Relaxed surfaces of AlBS3 (Cc)

Miller indices refer to the conventional cell with roughly a = 10.4 Å, b = 5.9 Å, c = 6.5 Å, beta = 121.3°. A slab's termination, or an adsorbate's site, needn't be the most stable one. Unless it was free, the lattice is the bulk crystal's, which may come from another functional.

A (11-2) slab (16 Al, 16 B and 48 S atoms), relaxed in r2SCAN with the first 32 atoms held:
80
Lattice="10.939 0 0 3.1191 12.0001 0 0 0 25.0744" pbc="T T F"
S 4.827 0.845 10.457
S 6.387 6.845 10.457
B 6.667 1.346 10.994
B 8.227 7.346 10.994
B 2.566 4.551 11.311
S 12.073 5.723 11.271
B 4.125 10.551 11.311
S 13.633 11.723 11.271
Al 8.759 3.805 11.72
Al 10.319 9.805 11.72
S 6.716 3.033 11.753
S 8.276 9.033 11.753
S 1.937 2.822 12.079
S 3.497 8.822 12.079
Al 3.532 1.161 12.272
Al 5.091 7.161 12.272
S 7.192 0.018 12.384
S 8.752 6.018 12.384
S 3.987 5.184 12.537
S 5.547 11.184 12.537
S 9.989 2.64 13.246
S 11.549 8.64 13.246
B 0.89 3.141 13.782
B 2.449 9.141 13.782
B 6.168 0.346 14.1
S 4.736 1.518 14.059
B 7.728 6.346 14.1
S 6.296 7.518 14.059
S 11.878 4.828 14.541
Al 2.982 5.601 14.509
S 13.438 10.828 14.541
Al 4.542 11.601 14.509
S 7.104 8.545 7.196
S 2.751 0.992 7.644
S 12.208 5.442 7.619
S 13.986 11.753 7.621
S 6.335 3.297 7.895
S 8.612 9.793 7.932
S 3.64 7.32 8.039
B 4.704 11.801 8.39
B 2.836 5.768 8.502
Al 4.34 2.275 8.726
B 7.791 2.727 8.755
Al 5.562 8.238 8.804
B 9.75 8.802 8.89
Al 12.625 11.495 9.339
S 7.691 0.967 9.369
Al 10.919 5.384 9.401
S 9.285 7.071 9.357
S 9.374 3.573 9.522
S 3.586 4.428 9.644
S 11.297 9.501 9.672
S 5.208 10.419 9.657
S 7.011 4.7 14.814
S 3.127 7.771 15.004
S 8.777 10.672 15.023
Al 8.645 3.058 15.082
S 1.336 1.777 15.194
Al 10.265 8.848 15.184
S 7.489 1.084 15.368
S 8.842 7.099 15.519
S 4.045 4.645 16.248
Al 6.885 8.39 16.236
S 5.375 10.31 16.151
B 10.902 1.771 16.532
B 5.949 4.981 16.548
Al 5.809 2.015 16.578
S 9.947 3.266 16.847
Al 3.143 10.382 16.794
B 8.308 10.939 16.871
S 11.553 9.477 16.991
Al 3.595 6.794 17.263
S 5.917 6.717 17.468
S 10.682 0.421 17.685
S 4.806 0.454 17.723
S 6.526 3.702 17.777
B 12.502 8.163 17.826
S 8.132 9.422 17.804
S 12.375 6.393 17.877
S 3.177 8.833 18.476

A (11-2) slab (16 Al, 16 B and 48 S atoms), relaxed in r2SCAN with the first 32 atoms held:
80
Lattice="10.939 0 0 3.1191 12.0001 0 0 0 25.0744" pbc="T T F"
S 4.827 0.845 10.457
S 6.387 6.845 10.457
B 6.667 1.346 10.994
B 8.227 7.346 10.994
B 2.566 4.551 11.311
S 12.073 5.723 11.271
B 4.125 10.551 11.311
S 13.633 11.723 11.271
Al 8.759 3.805 11.72
Al 10.319 9.805 11.72
S 6.716 3.033 11.753
S 8.276 9.033 11.753
S 1.937 2.822 12.079
S 3.497 8.822 12.079
Al 3.532 1.161 12.272
Al 5.091 7.161 12.272
S 7.192 0.018 12.384
S 8.752 6.018 12.384
S 3.987 5.184 12.537
S 5.547 11.184 12.537
S 9.989 2.64 13.246
S 11.549 8.64 13.246
B 0.89 3.141 13.782
B 2.449 9.141 13.782
B 6.168 0.346 14.1
S 4.736 1.518 14.059
B 7.728 6.346 14.1
S 6.296 7.518 14.059
S 11.878 4.828 14.541
Al 2.982 5.601 14.509
S 13.438 10.828 14.541
Al 4.542 11.601 14.509
S 7.1 8.548 7.19
S 12.212 5.423 7.616
S 13.969 11.731 7.622
S 2.673 1.08 7.701
S 6.316 3.301 7.901
S 8.608 9.797 7.924
S 3.626 7.328 8.054
B 4.679 11.814 8.403
B 2.838 5.763 8.495
Al 4.34 2.293 8.752
B 7.784 2.729 8.758
Al 5.564 8.236 8.801
B 9.755 8.799 8.875
Al 12.61 11.48 9.347
S 7.685 0.97 9.365
Al 10.917 5.389 9.397
S 9.286 7.077 9.352
S 9.363 3.575 9.518
S 3.594 4.428 9.648
S 11.297 9.496 9.672
S 5.209 10.423 9.656
S 7.014 4.701 14.816
S 3.126 7.77 15.006
S 8.776 10.672 15.023
Al 8.647 3.058 15.085
S 1.338 1.777 15.193
Al 10.265 8.85 15.184
S 7.487 1.086 15.371
S 8.842 7.101 15.52
S 5.373 10.308 16.15
S 4.049 4.639 16.245
Al 6.886 8.39 16.237
B 10.903 1.769 16.532
B 5.951 4.98 16.549
Al 5.802 2.02 16.575
S 9.95 3.265 16.85
Al 3.142 10.379 16.795
B 8.303 10.94 16.871
S 11.55 9.474 16.993
Al 3.596 6.791 17.26
S 5.917 6.716 17.468
S 10.684 0.418 17.685
S 4.798 0.455 17.72
S 6.529 3.702 17.777
B 12.502 8.159 17.826
S 8.13 9.423 17.806
S 12.376 6.389 17.877
S 3.177 8.829 18.476

A (111) slab (32 Al, 32 B and 96 S atoms), relaxed in r2SCAN with the first 60 atoms held:
160
Lattice="12.3988 0 0 0.3136 17.8057 0 0 0 27.1848" pbc="T T F"
S 6.098 2.584 11.416
S 12.297 2.584 11.416
S 6.254 11.487 11.416
S 12.454 11.487 11.416
B 1.729 1.922 11.841
B 7.929 1.922 11.841
S 2.032 6.915 11.75
S 8.231 6.915 11.75
B 1.886 10.825 11.841
B 8.086 10.825 11.841
S 2.189 15.818 11.75
S 8.388 15.818 11.75
S 4.625 8.569 12.508
S 10.824 8.569 12.508
S 4.782 17.472 12.508
S 10.981 17.472 12.508
S 2.7 3.49 12.565
S 8.899 3.49 12.565
S 2.857 12.393 12.565
S 9.056 12.393 12.565
B 2.98 7.985 13.121
B 9.179 7.985 13.121
B 3.137 16.888 13.121
B 9.336 16.888 13.121
Al 4.891 3.436 13.192
Al 11.091 3.436 13.192
Al 5.048 12.339 13.192
Al 11.247 12.339 13.192
S 1.67 0.677 13.437
S 7.869 0.677 13.437
S 1.827 9.58 13.437
S 8.026 9.58 13.437
S 5.54 5.483 13.592
S 11.739 5.483 13.592
S 5.696 14.386 13.592
S 11.896 14.386 13.592
Al 5.73 0.246 14.194
Al 11.929 0.246 14.194
Al 5.887 9.149 14.194
Al 12.086 9.149 14.194
S 2.934 6.759 14.732
S 9.134 6.759 14.732
S 3.091 15.662 14.732
S 9.29 15.662 14.732
S 4.911 2.187 15.066
S 11.11 2.187 15.066
S 5.068 11.09 15.066
S 11.267 11.09 15.066
B 4.766 6.097 15.158
B 10.965 6.097 15.158
B 4.922 15 15.158
B 11.122 15 15.158
S 1.305 3.841 15.824
S 7.504 3.841 15.824
S 1.462 12.744 15.824
S 7.661 12.744 15.824
S 5.736 7.665 15.881
S 11.935 7.665 15.881
S 5.893 16.567 15.881
S 12.092 16.567 15.881
S 5.602 5.818 7.018
S 5.758 14.721 7.018
S 6.356 2.874 7.552
S 6.513 11.777 7.552
S 3.009 7.198 7.941
S 3.166 16.101 7.941
B 6.588 4.581 7.988
B 6.745 13.484 7.988
S 9.671 8.076 8.062
S 9.827 16.979 8.062
S 11.085 3.282 8.232
S 11.241 12.184 8.232
B 4.419 6.13 8.348
B 4.576 15.033 8.348
S 7.989 5.339 8.943
S 12.547 8.637 8.92
S 8.145 14.242 8.943
S 12.704 17.54 8.92
S 1.427 4.351 8.972
B 12.02 4.594 9.006
B 11.064 7.569 8.974
S 6.044 8.567 8.997
S 1.583 13.254 8.972
B 12.176 13.497 9.006
B 11.221 16.472 8.974
S 6.201 17.47 8.997
Al 0.344 2.127 9.249
Al 0.501 11.03 9.249
Al 6.657 1.655 9.358
Al 6.814 10.558 9.358
Al 7.991 7.82 9.625
Al 8.148 16.723 9.625
Al 2.184 8.045 9.795
Al 2.341 16.948 9.795
S 4.737 5.249 9.913
S 4.894 14.151 9.913
S 11.237 5.948 10.06
S 11.394 14.851 10.06
S 2.457 1.365 10.154
S 2.614 10.267 10.154
S 8.697 1.268 10.284
S 8.854 10.171 10.284
Al 2.764 4.972 10.823
Al 2.921 13.875 10.823
Al 9.096 5.046 10.879
Al 9.253 13.949 10.879
B 5.828 3.237 16.455
B 12.051 3.305 16.455
Al 1.707 7.532 16.549
B 5.985 12.14 16.455
B 12.208 12.208 16.455
Al 1.864 16.435 16.549
Al 7.962 7.492 16.582
Al 8.119 16.395 16.582
S 4.692 4.876 16.723
S 10.864 4.851 16.701
S 4.849 13.779 16.723
S 11.021 13.754 16.701
S 2.11 0.819 16.846
S 2.267 9.722 16.846
S 8.611 0.599 16.979
S 8.768 9.502 16.979
Al 8.78 4.15 17.546
Al 8.937 13.053 17.546
Al 2.605 4.305 17.553
Al 2.762 13.208 17.553
S 5.803 2.221 18.026
S 5.959 11.124 18.026
S 11.913 2.322 18.08
S 12.069 11.225 18.08
Al 3.881 1.218 18.371
S 8.128 6.188 18.443
S 1.731 6.272 18.43
Al 4.037 10.121 18.371
S 8.285 15.091 18.443
S 1.888 15.175 18.43
B 1.194 1.499 18.491
B 1.35 10.402 18.491
B 8.952 0.858 18.719
B 9.109 9.761 18.719
S 8.877 2.685 19.304
S 2.478 2.781 19.253
B 2.425 7.877 19.272
S 9.034 11.588 19.304
S 2.635 11.684 19.253
B 2.582 16.779 19.272
S 4.184 8.158 19.436
S 4.341 17.061 19.436
B 9.558 6.839 19.483
B 9.714 15.742 19.483
S 0.844 0.033 19.65
S 1 8.936 19.65
S 9.59 8.618 20.025
S 9.747 17.521 20.025
Al 10.981 3.432 20.128
Al 11.137 12.334 20.128
S 10.748 5.782 20.24
S 10.905 14.685 20.24
S 12.061 2.568 21.638
S 12.218 11.471 21.638
